Relaxed structures: Fm-3m PbTe(100) on P42/mnm MgF2(100)

2 cells of PbTe(100) on 3 of MgF2(100), with [011] along [010]; the film is strained by −0.3% and −1.3% in the plane and +0.3% along its normal. The learned potential PET-MAD placed the film on the substrate, for up to three pairs of terminations. DFT then relaxed up to 6 Å on each side of the interface, with the rest of the substrate held and the rest of the film rigid, and the same atoms of each slab alone.

The interface (48 F, 24 Mg, 14 Pb and 14 Te atoms), relaxed in r2SCAN+rVV10:
100
Lattice="0 4.5863 0 -9.08 0 0 0 0 53.76" pbc="T T F"
F -6.054 1.638 6.805
F -3.028 1.638 6.805
F -0.001 1.638 6.805
Mg -7.567 2.237 7.787
Mg -4.541 2.237 7.787
Mg -1.514 2.237 7.787
F -6.054 3.308 8.634
F -3.027 3.308 8.634
F 0 3.308 8.634
F -7.567 0.953 9.247
F -4.541 0.953 9.247
F -1.514 0.953 9.247
Mg -6.054 0.003 10.125
Mg -3.027 0.003 10.125
Mg -0.001 0.003 10.125
F -7.567 3.659 11.013
F -4.54 3.659 11.013
F -1.514 3.659 11.013
F -6.053 1.375 11.534
F -3.027 1.375 11.534
F 0 1.375 11.534
Mg -7.567 2.293 12.435
Mg -4.54 2.293 12.435
Mg -1.513 2.293 12.435
F -6.053 3.198 13.339
F -3.027 3.198 13.339
F 0 3.198 13.339
F -7.567 0.905 13.823
F -4.54 0.905 13.823
F -1.513 0.905 13.823
Mg -6.053 0 14.728
Mg -3.027 0 14.728
Mg 0 0 14.728
F -7.567 3.682 15.633
F -4.54 3.682 15.633
F -1.513 3.682 15.633
F -6.053 1.388 16.116
F -3.027 1.388 16.116
F 0 1.388 16.116
Mg -7.567 2.293 17.021
Mg -4.54 2.293 17.021
Mg -1.513 2.293 17.021
F -6.053 3.198 17.926
F -3.027 3.198 17.926
F 0 3.198 17.926
F -7.567 0.905 18.409
F -4.54 0.905 18.409
F -1.513 0.905 18.409
Mg -6.053 0 19.314
Mg -3.027 0 19.314
Mg 0 0 19.314
F -7.574 3.655 20.201
F -4.538 3.655 20.186
F -1.507 3.655 20.206
F -6.061 1.348 20.759
F -3.016 1.351 20.76
F -0.003 1.36 20.767
Mg -7.581 2.308 21.646
Mg -4.537 2.309 21.611
Mg -1.503 2.308 21.657
F -6.057 3.284 22.422
F -3.023 3.284 22.446
F 0 3.284 22.528
F -4.538 1.049 23.116
F -7.571 1.04 23.166
F -1.512 1.038 23.181
Mg -6.036 4.549 23.878
Mg -3.051 4.549 23.918
Mg -9.074 4.558 24.054
F -4.558 3.724 24.74
F -7.492 3.77 24.838
F -1.571 3.783 24.866
Te -8.921 1.241 27.23
Te -4.366 1.238 27.268
Pb -6.647 3.482 27.46
Pb -2.106 3.483 27.494
Pb -8.917 1.224 30.49
Pb -4.375 1.226 30.459
Te -6.65 3.528 30.573
Te -2.102 3.529 30.603
Te -8.917 1.255 33.816
Te -4.377 1.255 33.816
Pb -6.647 3.548 33.816
Pb -2.107 3.548 33.816
Pb -8.917 1.255 37.079
Pb -4.377 1.255 37.079
Te -6.647 3.548 37.079
Te -2.107 3.548 37.079
Te -8.917 1.255 40.343
Te -4.377 1.255 40.343
Pb -6.647 3.548 40.343
Pb -2.107 3.548 40.343
Te -6.646 3.545 43.628
Te -2.107 3.545 43.628
Pb -8.914 1.256 43.733
Pb -4.374 1.256 43.733
Pb -6.652 3.556 46.706
Pb -2.112 3.556 46.706
Te -8.922 1.257 46.863
Te -4.382 1.257 46.863

The strained slab of Fm-3m PbTe(100) alone (14 Pb and 14 Te atoms), relaxed in r2SCAN+rVV10:
28
Lattice="0 4.5863 0 -9.08 0 0 0 0 33.6" pbc="T T F"
Te -8.919 1.254 7.028
Te -4.379 1.254 7.028
Pb -6.65 3.55 7.214
Pb -2.11 3.55 7.214
Pb -8.918 1.254 10.156
Pb -4.378 1.254 10.156
Te -6.649 3.547 10.27
Te -2.109 3.547 10.27
Te -8.918 1.253 13.535
Te -4.378 1.253 13.535
Pb -6.648 3.546 13.535
Pb -2.108 3.546 13.535
Pb -8.918 1.253 16.799
Pb -4.378 1.253 16.799
Te -6.648 3.546 16.799
Te -2.108 3.546 16.799
Te -8.918 1.253 20.063
Te -4.378 1.253 20.063
Pb -6.648 3.546 20.063
Pb -2.108 3.546 20.063
Te -6.647 3.543 23.348
Te -2.107 3.543 23.348
Pb -8.915 1.254 23.453
Pb -4.375 1.254 23.453
Pb -6.653 3.555 26.425
Pb -2.113 3.555 26.425
Te -8.923 1.255 26.582
Te -4.383 1.255 26.582
